Relaxed structures from a DFT study of the 180° domain wall on (11-20) in wurtzite Al0.250In0.750N

They can include metastable forms and reference structures, such as a clean host or a free molecule. Learned potentials proposed many of the starting structures, and made any amorphous part.

The alloy with the wall at one place (30 Al, 90 In and 120 N atoms), relaxed in r2SCAN+rVV10:
240
Lattice="11.0623 0 -0.0133 0 11.8506 0.0001 -0.0312 2.962 25.7926" pbc="T T T"
N 3.087 3.192 0.707
N 0.306 5.326 0.698
In 5.29 3.212 0.911
N 8.593 3.192 0.93
In 10.818 3.305 0.888
In 2.518 5.216 0.877
N 5.871 5.238 0.886
In 8.086 5.234 0.895
Al 10.944 9.153 0.901
N 0.592 10.913 0.884
Al 2.521 11.098 0.913
In 8.139 11.134 0.925
N 9.022 9.221 1.011
N 3.082 9.264 1.046
In 5.268 9.306 0.953
N 5.969 11.302 1.121
N 3.304 12.047 2.391
In 2.61 2.249 2.544
In 10.928 6.273 2.528
N 0.568 8.299 2.47
In 10.87 12.096 2.502
Al 5.211 0.323 2.618
N 0.475 2.26 2.586
In 5.165 6.187 2.638
Al 2.475 8.221 2.569
N 5.981 8.16 2.582
In 8.104 8.189 2.639
In 7.913 2.255 2.702
N 8.789 6.188 2.652
N 2.99 6.334 2.699
N 8.748 12.149 2.676
N 5.719 2.171 2.766
N 3.271 3.469 4.241
N 3.117 9.038 4.169
In 2.611 11.125 4.222
Al 5.179 3.21 4.296
In 10.852 3.271 4.31
N 5.865 4.983 4.293
N 0.615 5.261 4.294
Al 2.52 5.271 4.276
In 5.274 9.213 4.3
In 10.81 9.18 4.279
N 0.48 11.164 4.291
N 5.757 11.335 4.268
N 8.717 3.261 4.418
In 7.99 5.262 4.389
In 7.935 11.129 4.37
N 8.651 9.108 4.5
N 5.739 2.174 5.827
N 3.104 6.144 5.86
Al 5.266 12.165 5.925
N 0.453 2.218 6.048
In 2.596 2.279 5.967
In 5.259 6.218 5.962
In 10.77 6.273 5.971
In 2.445 8.178 6.035
N 6.137 8.203 5.994
N 3.365 12.089 6.001
In 10.757 12.085 6.004
In 7.916 2.211 6.092
N 8.612 6.435 6.105
Al 8.062 8.267 6.093
N 0.31 8.316 6.175
N 8.626 12.056 6.165
N 6.067 11.265 7.455
N 8.735 9.31 7.646
In 5.291 3.218 7.684
In 10.73 3.225 7.737
N 0.342 5.226 7.708
In 2.483 5.273 7.741
N 5.863 5.258 7.745
In 5.285 9.24 7.673
Al 10.729 9.207 7.706
N 0.327 10.969 7.726
In 2.468 11.099 7.71
Al 7.994 11.168 7.685
N 3.169 3.268 7.758
In 8.004 5.256 7.821
N 8.57 3.177 7.891
N 3.143 9.041 7.906
N 0.457 8.315 9.253
In 5.35 12.157 9.318
N 8.472 12.232 9.271
N 6.098 2.293 9.448
In 10.798 6.288 9.427
N 5.936 8.234 9.418
In 10.652 12.111 9.367
N 3.202 12.158 9.419
N 0.364 2.228 9.494
In 2.486 2.318 9.527
Al 7.985 2.293 9.463
In 5.149 6.263 9.488
Al 2.388 8.178 9.461
In 8.058 8.213 9.451
N 8.671 6.17 9.625
N 2.976 6.351 9.586
N 8.558 3.375 10.995
In 5.313 3.34 11.131
Al 8.008 5.243 11.118
N 0.55 5.274 11.098
Al 2.439 5.347 11.133
N 6.113 5.278 11.107
N 2.875 8.966 11.137
In 10.882 9.142 11.147
In 5.127 9.173 11.116
In 2.485 11.079 11.101
N 5.857 11.132 11.101
In 8.053 11.099 11.099
N 0.283 11.181 11.132
In 10.789 3.35 11.154
N 3.108 3.579 11.163
N 8.678 9.087 11.283
N 8.227 6.302 12.744
N 2.607 6.3 12.793
In 8.616 2.327 12.913
Al 3.09 8.118 12.884
Al 8.802 8.118 12.909
N 2.508 12.181 12.913
N 5.204 2.323 12.996
In 3.022 2.367 12.977
In 0.397 6.24 12.986
In 5.974 6.301 12.962
N 4.985 8.168 12.974
In 0.314 12.199 12.987
In 5.84 12.173 12.957
N 8.056 12.157 12.955
N 10.85 2.404 13.103
N 10.713 8.217 13.106
N 8.054 9.007 14.408
N 2.348 9.051 14.429
N 10.852 5.028 14.62
In 3.155 5.232 14.586
In 8.695 5.25 14.578
Al 0.423 9.132 14.581
In 5.929 9.104 14.613
N 10.9 10.935 14.636
In 8.732 11.036 14.63
In 3.086 11.112 14.641
Al 0.42 3.247 14.694
N 7.949 3.262 14.671
N 5.237 11.115 14.7
In 5.839 3.305 14.761
N 5.308 5.365 14.767
N 2.36 3.199 14.855
N 10.799 2.337 16.198
N 10.86 8.283 16.156
In 0.376 6.221 16.314
N 2.484 6.21 16.337
Al 5.936 6.195 16.342
N 7.841 6.252 16.288
In 3.161 8.202 16.307
In 8.697 8.217 16.316
In 0.383 12.145 16.348
In 8.669 2.212 16.375
Al 3.135 2.288 16.393
N 5.33 7.995 16.371
In 5.913 12.195 16.415
N 2.546 12.307 16.393
N 5.072 2.354 16.534
N 8.089 11.967 16.49
N 2.54 3.196 17.948
N 5.411 5.154 17.882
In 0.408 3.268 18.031
Al 5.86 3.285 18.024
N 10.703 5.249 18.036
In 8.556 5.252 18.034
N 7.779 3.239 18.058
In 3.236 5.244 18.053
In 5.996 9.133 18.067
In 0.322 9.183 18.058
In 3.132 11.142 18.121
N 5.245 11.107 18.096
Al 8.701 11.115 18.09
N 10.617 11.205 18.082
N 2.486 9.094 18.169
N 8.183 9.252 18.186
N 5.284 2.405 19.607
N 8.046 12.061 19.593
In 5.898 6.244 19.713
N 5.04 8.204 19.742
In 0.378 6.232 19.784
N 2.544 6.433 19.776
N 8.058 6.44 19.764
Al 8.694 8.242 19.759
N 10.587 8.197 19.793
Al 3.156 8.252 19.751
In 0.39 12.176 19.834
In 5.894 12.19 19.794
In 3.13 14.119 19.788
In 8.676 14.105 19.756
N 10.833 2.39 19.882
N 2.558 12.057 19.969
N 8.015 9.098 21.31
N 2.639 9.281 21.309
N 5.224 5.208 21.444
In 5.853 9.226 21.436
In 8.598 11.157 21.449
In 5.955 3.221 21.473
Al 0.323 3.254 21.501
N 2.239 3.255 21.496
N 10.875 5.089 21.507
In 3.079 5.239 21.503
In 8.719 5.236 21.452
In 0.457 9.198 21.468
Al 3.207 11.148 21.501
N 10.709 11.143 21.51
N 8.085 3.176 21.605
N 5.154 11.284 21.645
N 2.494 12.054 23.014
N 10.625 14.166 23.018
N 5.244 13.943 23.144
Al 8.674 14.09 23.141
In 5.876 6.224 23.204
N 8.014 6.241 23.192
In 3.097 8.187 23.17
N 5.218 8.227 23.194
In 8.741 8.238 23.16
In 0.368 12.154 23.22
Al 5.906 12.19 23.18
N 7.872 12.32 23.154
In 3.117 14.101 23.189
In 0.418 6.21 23.283
N 10.91 8.308 23.338
N 2.564 6.095 23.403
N 8.05 3.057 24.725
N 5.105 5.123 24.845
N 2.35 9.264 24.835
N 5.291 11.38 24.776
In 0.391 3.174 24.854
In 5.839 3.158 24.884
Al 3.187 5.122 24.919
In 8.595 5.095 24.864
N 10.746 5.132 24.91
Al 0.436 9.277 24.893
In 5.844 9.335 24.867
N 8.011 9.283 24.853
In 3.066 11.234 24.891
In 8.723 11.255 24.876
N 10.955 11.101 25.04
N 2.626 3.271 25.062

The alloy with the wall at one place (30 Al, 90 In and 120 N atoms), relaxed in r2SCAN+rVV10:
240
Lattice="11.0623 0 0 0 11.8506 0 -0.0621 2.9622 25.7925" pbc="T T T"
N 3.094 3.191 0.704
N 0.314 5.326 0.698
In 5.297 3.213 0.906
N 8.601 3.193 0.925
In 10.825 3.305 0.902
In 2.525 5.215 0.876
N 5.879 5.238 0.883
In 8.094 5.234 0.89
Al 10.952 9.153 0.91
In 5.275 9.306 0.949
N 0.6 10.913 0.882
Al 2.529 11.097 0.909
In 8.147 11.135 0.92
N 9.03 9.222 1.005
N 3.09 9.263 1.043
N 5.977 11.302 1.115
N 3.312 12.048 2.385
In 2.617 2.249 2.542
In 10.937 6.272 2.543
N 0.576 8.299 2.467
In 10.878 12.098 2.51
Al 5.219 0.323 2.611
N 0.483 2.262 2.59
In 5.171 6.188 2.633
N 8.797 6.19 2.645
Al 2.482 8.22 2.567
N 5.987 8.16 2.579
In 8.111 8.19 2.631
In 7.92 2.257 2.697
N 2.996 6.332 2.699
N 8.756 12.152 2.669
N 5.726 2.172 2.76
N 3.278 3.468 4.241
N 3.126 9.037 4.167
In 2.62 11.125 4.216
Al 5.187 3.211 4.29
In 10.86 3.273 4.33
N 5.873 4.984 4.289
N 0.621 5.264 4.301
Al 2.527 5.27 4.279
In 5.282 9.216 4.298
In 10.817 9.181 4.287
N 0.489 11.165 4.286
N 5.767 11.337 4.26
N 8.725 3.265 4.411
In 7.999 5.266 4.381
In 7.944 11.132 4.365
N 8.657 9.111 4.49
N 5.75 2.176 5.816
N 3.111 6.141 5.863
Al 5.276 12.168 5.915
In 2.6 2.277 5.965
In 5.266 6.224 5.951
In 10.777 6.273 5.993
In 2.453 8.174 6.032
N 6.141 8.208 5.995
N 3.376 12.089 5.993
In 10.768 12.093 6.007
N 0.458 2.228 6.062
In 7.927 2.216 6.086
N 8.619 6.439 6.096
Al 8.065 8.27 6.079
N 0.32 8.317 6.167
N 8.64 12.063 6.156
N 6.088 11.257 7.434
N 8.759 9.33 7.616
In 5.286 3.224 7.668
N 0.356 5.226 7.723
N 5.866 5.257 7.739
Al 10.736 9.214 7.706
In 5.285 9.25 7.681
N 0.347 10.968 7.712
In 2.486 11.089 7.705
Al 8.013 11.176 7.679
In 10.748 3.227 7.784
N 3.173 3.277 7.753
In 2.495 5.279 7.756
In 8.006 5.251 7.811
N 8.592 3.181 7.885
N 3.145 9.03 7.913
N 0.424 8.321 9.237
In 5.421 12.14 9.303
In 10.725 12.137 9.347
N 8.472 12.228 9.262
N 6.098 2.277 9.384
Al 7.989 2.27 9.42
In 5.172 6.334 9.427
In 10.83 6.298 9.438
In 8.14 8.228 9.398
N 5.983 8.257 9.392
N 3.227 12.143 9.382
N 0.394 2.238 9.513
In 2.565 2.287 9.511
Al 2.375 8.165 9.454
N 8.628 6.193 9.579
N 2.93 6.356 9.593
N 8.189 3.401 11.044
In 5.945 3.363 11.209
Al 3.161 5.346 11.239
Al 8.751 5.252 11.202
N 2.532 8.968 11.205
In 3.179 11.015 11.188
In 8.549 11.147 11.187
N 5.38 11.15 11.193
N 10.735 11.162 11.217
In 0.365 3.354 11.323
N 2.549 3.565 11.264
N 5.066 5.271 11.271
N 10.637 5.286 11.299
In 5.927 9.132 11.313
In 0.312 9.166 11.252
N 8.144 9.072 11.384
N 8.141 6.289 12.723
N 2.58 6.307 12.78
Al 3.097 8.146 12.844
N 5.248 2.348 12.946
In 8.748 2.358 12.873
In 5.955 6.261 12.93
Al 8.753 8.133 12.896
N 4.984 8.181 12.944
In 0.388 12.145 12.936
N 2.527 12.154 12.856
In 3.107 2.353 12.954
In 0.428 6.248 12.963
In 5.913 12.186 12.96
N 8.061 12.199 12.963
N 10.909 2.354 13.146
N 10.659 8.238 13.077
N 2.342 9.044 14.417
N 8.044 9.012 14.429
N 7.984 3.252 14.638
N 10.875 5.023 14.629
In 3.16 5.223 14.591
In 8.71 5.251 14.57
Al 0.405 9.126 14.573
In 5.912 9.095 14.636
N 10.916 10.936 14.64
In 8.745 11.042 14.631
In 3.093 11.11 14.633
Al 0.455 3.236 14.712
N 5.245 11.123 14.693
N 2.397 3.177 14.841
In 5.87 3.303 14.751
N 5.312 5.358 14.77
N 10.817 2.335 16.222
N 10.86 8.272 16.16
In 0.378 6.21 16.313
N 2.486 6.202 16.337
Al 5.941 6.186 16.339
N 7.848 6.245 16.281
In 3.151 8.196 16.3
In 8.697 8.213 16.321
In 0.393 12.143 16.338
In 8.684 2.217 16.359
Al 3.155 2.284 16.387
N 5.322 7.984 16.381
In 5.926 12.19 16.414
N 2.559 12.303 16.383
N 5.093 2.351 16.522
N 8.103 11.971 16.488
N 2.556 3.19 17.943
N 5.421 5.149 17.883
N 7.791 3.235 18.049
In 0.423 3.265 18.037
Al 5.873 3.281 18.018
In 8.564 5.248 18.031
In 3.247 5.24 18.052
N 10.71 5.244 18.054
In 6 9.129 18.07
In 0.326 9.178 18.05
In 3.139 11.138 18.115
N 5.253 11.103 18.094
Al 8.711 11.115 18.087
N 10.627 11.201 18.088
N 2.49 9.09 18.166
N 8.188 9.251 18.188
N 5.296 2.4 19.601
N 8.055 12.059 19.589
In 5.906 6.241 19.712
Al 3.162 8.249 19.748
N 5.046 8.2 19.743
In 8.686 14.103 19.748
In 0.387 6.231 19.784
N 2.552 6.429 19.773
N 8.066 6.438 19.761
Al 8.702 8.24 19.758
N 10.595 8.195 19.802
In 0.399 12.171 19.829
In 5.904 12.186 19.791
In 3.142 14.115 19.785
N 10.843 2.385 19.896
N 2.567 12.053 19.963
N 8.023 9.096 21.309
N 2.646 9.278 21.306
N 5.232 5.205 21.442
In 8.728 5.234 21.448
In 5.861 9.223 21.435
In 8.606 11.155 21.446
In 5.964 3.219 21.467
Al 0.332 3.251 21.499
N 2.248 3.252 21.492
N 10.884 5.086 21.52
In 3.087 5.236 21.501
In 0.464 9.196 21.465
Al 3.215 11.145 21.497
N 10.717 11.141 21.52
N 8.094 3.174 21.599
N 5.162 11.281 21.642
N 2.502 12.052 23.009
N 10.633 14.164 23.029
N 7.88 12.319 23.149
N 5.252 13.941 23.139
Al 8.682 14.089 23.136
In 5.885 6.222 23.201
N 8.022 6.239 23.188
In 3.104 8.185 23.167
N 5.225 8.225 23.192
In 8.749 8.237 23.158
In 0.376 12.152 23.216
Al 5.914 12.188 23.176
In 3.126 14.099 23.185
In 0.426 6.209 23.283
N 10.918 8.307 23.35
N 2.571 6.093 23.401
N 8.058 3.057 24.719
N 5.112 5.122 24.841
N 2.357 9.262 24.833
N 8.018 9.284 24.849
N 5.298 11.38 24.773
In 0.399 3.173 24.851
In 5.847 3.157 24.878
Al 3.195 5.12 24.916
In 8.604 5.095 24.861
N 10.755 5.131 24.924
Al 0.444 9.276 24.892
In 5.851 9.335 24.864
In 3.074 11.232 24.887
In 8.731 11.254 24.872
N 10.964 11.1 25.05
N 2.633 3.269 25.058

The alloy with the wall at one place (30 Al, 90 In and 120 N atoms), relaxed in r2SCAN+rVV10:
240
Lattice="11.0623 0 0 0 11.8506 0 -0.0621 2.9622 25.7925" pbc="T T T"
N 3.093 3.192 0.714
N 0.31 5.326 0.705
In 5.296 3.214 0.913
N 8.599 3.192 0.931
In 10.823 3.304 0.907
In 2.521 5.216 0.886
N 5.878 5.239 0.889
In 8.092 5.234 0.898
Al 10.95 9.153 0.921
N 0.596 10.913 0.892
Al 2.526 11.097 0.921
In 8.145 11.134 0.929
N 9.028 9.221 1.015
In 5.274 9.307 0.954
N 3.088 9.264 1.054
N 5.974 11.303 1.124
N 3.308 12.048 2.398
In 10.933 6.273 2.55
N 0.572 8.3 2.479
In 10.875 12.097 2.523
Al 5.215 0.324 2.62
In 2.614 2.249 2.551
N 0.479 2.261 2.595
In 5.17 6.189 2.639
Al 2.478 8.222 2.577
N 5.986 8.16 2.582
In 8.11 8.19 2.643
In 7.917 2.256 2.703
N 8.793 6.189 2.655
N 2.994 6.335 2.708
N 8.752 12.15 2.68
N 5.722 2.172 2.767
N 3.273 3.471 4.249
N 3.12 9.039 4.178
In 2.614 11.127 4.229
Al 5.181 3.212 4.296
In 10.856 3.273 4.332
N 5.869 4.984 4.294
N 0.618 5.264 4.306
Al 2.523 5.274 4.285
In 5.277 9.215 4.298
In 10.815 9.182 4.303
N 0.483 11.167 4.301
N 5.76 11.336 4.269
N 8.721 3.263 4.417
In 7.994 5.264 4.391
In 7.938 11.129 4.374
N 8.657 9.11 4.503
N 5.74 2.174 5.821
N 3.108 6.146 5.869
Al 5.268 12.166 5.924
In 2.596 2.282 5.974
In 5.264 6.222 5.961
In 10.774 6.276 5.997
In 2.448 8.181 6.045
N 6.142 8.205 5.989
N 3.367 12.092 6.009
In 10.758 12.087 6.027
N 0.454 2.223 6.062
In 7.917 2.212 6.087
N 8.616 6.438 6.106
Al 8.066 8.269 6.094
N 0.315 8.319 6.188
N 8.628 12.057 6.169
N 6.069 11.266 7.45
N 8.742 9.314 7.648
In 5.287 3.218 7.673
N 0.343 5.231 7.725
N 5.869 5.254 7.74
In 5.283 9.244 7.665
Al 10.738 9.209 7.737
N 0.326 10.976 7.739
In 2.467 11.106 7.722
Al 7.997 11.171 7.691
In 10.732 3.228 7.769
N 3.164 3.271 7.772
In 2.486 5.28 7.753
In 8.012 5.259 7.823
N 8.572 3.179 7.884
N 3.14 9.047 7.919
N 0.457 8.331 9.287
In 5.344 12.152 9.307
N 8.465 12.226 9.281
N 6.09 2.292 9.429
Al 7.977 2.291 9.441
N 5.932 8.246 9.399
In 8.053 8.222 9.438
In 10.646 12.116 9.393
N 3.195 12.161 9.433
N 0.338 2.247 9.532
In 2.461 2.321 9.53
In 5.166 6.27 9.474
In 10.817 6.288 9.465
Al 2.395 8.187 9.476
N 8.673 6.174 9.627
N 2.978 6.354 9.598
N 8.534 3.384 10.984
In 5.256 3.337 11.097
N 6.106 5.282 11.137
Al 7.996 5.266 11.138
In 5.119 9.135 11.145
In 2.456 11.091 11.129
N 5.868 11.121 11.096
In 8.011 11.121 11.145
N 0.324 11.18 11.141
In 10.71 3.343 11.227
N 3.105 3.578 11.193
N 0.571 5.278 11.16
Al 2.45 5.374 11.178
N 2.936 8.972 11.174
In 10.798 9.149 11.196
N 8.658 9.082 11.311
N 3.026 6.334 12.735
N 8.579 6.271 12.678
In 7.974 2.306 12.784
In 5.271 6.235 12.845
Al 2.387 8.131 12.825
Al 7.973 8.097 12.774
N 6.066 8.162 12.753
N 3.045 12.193 12.841
In 5.24 12.151 12.827
N 5.771 2.32 12.873
In 2.522 2.388 12.906
In 10.806 6.244 12.86
N 8.688 12.179 12.858
In 10.892 12.219 12.905
N 0.309 2.423 13.044
N 0.49 8.215 12.961
N 8.124 9.009 14.446
N 2.476 9.091 14.526
N 10.806 5.025 14.631
In 3.047 5.236 14.635
In 8.583 5.218 14.592
In 5.946 9.115 14.646
Al 0.531 9.159 14.606
N 10.976 10.937 14.637
N 7.925 3.234 14.685
Al 0.437 3.275 14.724
In 8.739 11.012 14.655
In 3.06 11.142 14.702
N 5.263 11.112 14.695
In 5.771 3.304 14.769
N 5.241 5.352 14.791
N 2.398 3.206 14.914
N 10.886 8.29 16.141
N 10.802 2.339 16.207
In 0.347 6.22 16.291
Al 5.925 6.185 16.336
N 7.827 6.252 16.303
In 8.725 8.201 16.316
In 0.386 12.152 16.342
In 8.675 2.211 16.363
Al 3.151 2.293 16.427
N 2.451 6.229 16.384
N 5.343 7.988 16.372
In 3.189 8.197 16.36
In 5.937 12.188 16.4
N 2.546 12.326 16.432
N 5.079 2.336 16.548
N 8.111 11.964 16.493
N 5.41 5.148 17.887
N 2.543 3.197 17.976
In 0.411 3.27 18.035
Al 5.87 3.28 18.031
In 8.557 5.243 18.04
N 10.702 5.251 18.048
N 7.787 3.23 18.061
In 3.237 5.24 18.073
In 6.018 9.129 18.072
In 0.334 9.179 18.052
In 3.149 11.143 18.14
N 5.263 11.102 18.088
Al 8.718 11.109 18.094
N 10.632 11.202 18.093
N 2.494 9.101 18.199
N 8.203 9.244 18.186
N 5.293 2.399 19.613
N 8.057 12.055 19.594
In 5.904 6.24 19.716
N 5.05 8.203 19.742
In 0.386 6.23 19.782
N 2.552 6.434 19.792
N 8.064 6.437 19.768
Al 8.706 8.238 19.762
N 10.599 8.196 19.803
Al 3.164 8.253 19.77
In 0.401 12.172 19.834
In 5.906 12.184 19.792
In 3.139 14.117 19.807
In 8.684 14.1 19.758
N 10.842 2.387 19.898
N 2.568 12.056 19.983
N 8.025 9.094 21.313
N 2.65 9.28 21.325
N 5.232 5.205 21.448
In 5.863 9.223 21.44
In 5.964 3.218 21.477
Al 0.33 3.252 21.506
N 2.244 3.255 21.511
N 10.883 5.088 21.522
In 3.086 5.237 21.514
In 8.727 5.233 21.454
In 0.466 9.195 21.469
Al 3.218 11.146 21.513
N 10.719 11.141 21.526
In 8.607 11.154 21.453
N 8.094 3.172 21.608
N 5.165 11.282 21.647
N 2.502 12.053 23.024
N 10.632 14.164 23.036
N 5.252 13.941 23.149
Al 8.682 14.088 23.145
In 5.884 6.222 23.208
N 8.022 6.239 23.195
In 3.105 8.185 23.182
N 5.226 8.225 23.198
In 8.749 8.236 23.164
In 0.376 12.152 23.223
Al 5.914 12.188 23.183
N 7.88 12.318 23.156
In 3.125 14.1 23.201
In 0.424 6.209 23.286
N 2.569 6.094 23.413
N 10.918 8.308 23.355
N 8.057 3.056 24.728
N 5.11 5.123 24.849
N 2.356 9.262 24.845
N 5.297 11.379 24.779
In 0.397 3.173 24.859
In 5.847 3.158 24.887
Al 3.192 5.121 24.926
In 8.603 5.094 24.867
N 10.753 5.131 24.929
Al 0.442 9.276 24.899
In 5.852 9.335 24.87
N 8.019 9.283 24.856
In 3.072 11.232 24.9
In 8.73 11.254 24.88
N 2.631 3.27 25.071
N 10.963 11.101 25.059

The alloy with the wall at one place (30 Al, 90 In and 120 N atoms), relaxed in r2SCAN+rVV10:
240
Lattice="11.0623 0 0 0 11.8506 0 -0.0621 2.9622 25.7925" pbc="T T T"
N 3.087 3.191 0.714
N 0.307 5.326 0.706
In 5.289 3.213 0.918
N 8.596 3.192 0.935
In 10.82 3.305 0.909
In 2.518 5.216 0.885
N 5.873 5.237 0.894
In 8.088 5.233 0.899
Al 10.946 9.154 0.922
N 0.592 10.914 0.892
Al 2.522 11.097 0.921
In 8.142 11.134 0.93
N 9.024 9.221 1.016
In 5.268 9.307 0.96
N 3.082 9.263 1.054
N 5.971 11.302 1.13
N 3.303 12.046 2.399
N 0.568 8.3 2.48
In 10.871 12.096 2.525
Al 5.21 0.322 2.625
In 2.609 2.248 2.552
N 0.475 2.26 2.595
In 5.164 6.187 2.644
In 10.929 6.273 2.55
Al 2.474 8.22 2.577
N 5.98 8.16 2.588
In 8.104 8.189 2.642
In 7.912 2.255 2.703
N 8.789 6.189 2.655
N 2.989 6.333 2.708
N 8.748 12.15 2.681
N 5.717 2.171 2.773
N 3.115 9.037 4.179
In 2.608 11.124 4.23
Al 5.174 3.211 4.303
In 10.85 3.271 4.333
N 3.266 3.467 4.252
N 5.862 4.983 4.3
N 0.612 5.262 4.306
Al 2.518 5.27 4.285
In 5.272 9.213 4.306
In 10.81 9.18 4.304
N 0.478 11.165 4.303
N 5.754 11.335 4.275
N 8.715 3.263 4.417
In 7.988 5.263 4.389
In 7.932 11.128 4.372
N 8.651 9.109 4.501
N 5.729 2.173 5.832
N 3.101 6.141 5.869
Al 5.26 12.164 5.931
In 2.59 2.277 5.978
In 5.257 6.219 5.967
In 10.768 6.274 5.997
In 2.444 8.176 6.045
N 6.135 8.204 6
N 3.36 12.086 6.012
In 10.752 12.084 6.031
N 0.447 2.219 6.061
In 7.907 2.21 6.083
N 8.611 6.439 6.101
Al 8.06 8.27 6.092
N 0.311 8.317 6.19
N 8.621 12.057 6.165
N 6.061 11.266 7.461
N 8.739 9.317 7.639
In 5.28 3.214 7.69
N 0.334 5.225 7.724
In 2.477 5.271 7.748
N 5.861 5.252 7.747
In 5.279 9.241 7.681
Al 10.735 9.206 7.738
N 0.319 10.973 7.745
In 2.461 11.097 7.722
Al 7.991 11.174 7.687
In 10.719 3.221 7.765
N 3.156 3.263 7.777
In 8.005 5.257 7.813
N 8.556 3.178 7.879
N 3.138 9.038 7.918
N 0.463 8.323 9.287
In 5.332 12.151 9.321
N 8.461 12.236 9.27
Al 7.962 2.3 9.442
N 5.929 8.242 9.422
In 8.053 8.224 9.424
In 10.645 12.109 9.406
N 3.184 12.154 9.432
N 0.333 2.242 9.526
In 2.458 2.314 9.54
N 6.071 2.296 9.461
In 5.161 6.262 9.487
In 10.81 6.282 9.464
Al 2.403 8.172 9.477
N 8.662 6.178 9.614
N 2.973 6.334 9.596
N 8.524 3.4 10.963
In 5.238 3.33 11.149
Al 7.975 5.275 11.116
In 2.468 11.078 11.128
N 5.841 11.138 11.124
In 7.987 11.129 11.111
In 10.699 3.342 11.208
N 3.074 3.542 11.229
N 0.552 5.286 11.171
N 6.081 5.29 11.171
Al 2.435 5.35 11.167
N 2.948 8.95 11.17
In 5.149 9.13 11.182
In 10.833 9.141 11.198
N 0.329 11.184 11.16
N 8.68 9.102 11.269
N 8.576 6.298 12.649
N 3.014 6.309 12.73
In 7.986 2.352 12.793
N 6.153 8.18 12.829
Al 8.044 8.15 12.775
N 8.642 12.19 12.837
N 5.856 2.329 12.934
In 5.204 6.255 12.877
In 10.745 6.253 12.875
Al 2.418 8.137 12.856
N 3.064 12.166 12.861
In 5.211 12.16 12.887
In 10.78 12.164 12.937
In 2.401 2.344 12.951
N 0.52 8.242 13.041
N 0.237 2.388 13.059
N 8.808 9.034 14.294
N 3.166 9.028 14.368
N 8.722 3.332 14.525
N 0.22 5.045 14.541
In 2.443 5.154 14.494
In 7.99 5.315 14.479
Al 10.748 9.146 14.497
In 8.102 11.052 14.546
Al 10.641 3.296 14.579
In 5.354 9.092 14.559
N 0.277 10.928 14.6
In 2.491 11.046 14.581
N 5.912 11.124 14.603
In 5.245 3.311 14.71
N 5.782 5.344 14.713
N 3.078 3.153 14.79
N 10.764 2.351 16.218
N 10.842 8.297 16.189
In 0.272 6.243 16.312
N 2.428 6.18 16.343
In 8.652 8.262 16.337
Al 3.209 2.22 16.435
In 8.596 2.231 16.38
Al 5.967 6.207 16.383
N 7.875 6.308 16.373
N 5.332 7.973 16.401
In 3.121 8.137 16.364
In 0.297 12.178 16.354
N 2.533 12.288 16.386
N 8.129 11.988 16.511
In 5.916 12.175 16.452
N 5.156 2.302 16.611
N 2.555 3.163 17.938
N 5.407 5.144 17.885
In 0.425 3.263 18.002
In 3.233 5.216 18.026
Al 5.888 3.287 18.054
N 7.792 3.266 18.077
N 10.718 5.238 18.063
In 8.587 5.262 18.066
In 5.989 9.125 18.078
In 0.318 9.189 18.059
In 3.112 11.131 18.11
N 5.226 11.089 18.111
Al 8.712 11.131 18.105
N 10.623 11.207 18.115
N 2.477 9.084 18.189
N 8.172 9.277 18.207
N 5.294 2.407 19.632
N 8.044 12.075 19.601
In 5.894 6.237 19.72
In 0.396 6.234 19.787
N 2.56 6.417 19.768
N 8.053 6.448 19.784
Al 3.158 8.241 19.764
N 5.041 8.197 19.756
Al 8.694 8.247 19.771
N 10.588 8.194 19.808
In 0.404 12.183 19.845
In 5.891 12.189 19.8
In 3.138 14.115 19.797
In 8.695 14.11 19.763
N 10.851 2.398 19.887
N 2.568 12.049 19.971
N 8.02 9.105 21.32
N 2.64 9.274 21.317
In 5.858 9.224 21.445
In 5.965 3.22 21.492
Al 0.331 3.256 21.5
N 2.245 3.253 21.502
N 10.883 5.092 21.523
In 3.087 5.235 21.506
N 5.231 5.205 21.456
In 8.726 5.242 21.463
In 0.456 9.198 21.47
Al 3.212 11.142 21.505
N 10.712 11.146 21.528
In 8.6 11.164 21.455
N 8.096 3.18 21.611
N 5.158 11.281 21.653
N 2.498 12.051 23.018
N 10.631 14.167 23.033
Al 8.681 14.092 23.147
In 5.88 6.225 23.214
N 8.018 6.245 23.203
In 3.099 8.185 23.178
N 5.22 8.227 23.203
In 8.745 8.242 23.169
In 0.372 12.154 23.226
Al 5.91 12.189 23.188
N 7.875 12.323 23.161
N 5.247 13.941 23.157
In 3.121 14.099 23.196
In 0.423 6.211 23.288
N 2.568 6.092 23.407
N 10.914 8.31 23.358
N 8.053 3.058 24.73
N 2.352 9.263 24.843
N 5.293 11.38 24.784
In 0.394 3.174 24.859
In 5.842 3.158 24.894
Al 3.189 5.12 24.924
N 5.107 5.123 24.853
In 8.6 5.096 24.871
N 10.75 5.132 24.93
Al 0.439 9.277 24.9
In 5.846 9.335 24.876
N 8.013 9.286 24.86
In 3.068 11.233 24.897
In 8.726 11.256 24.882
N 2.628 3.269 25.069
N 10.959 11.102 25.061
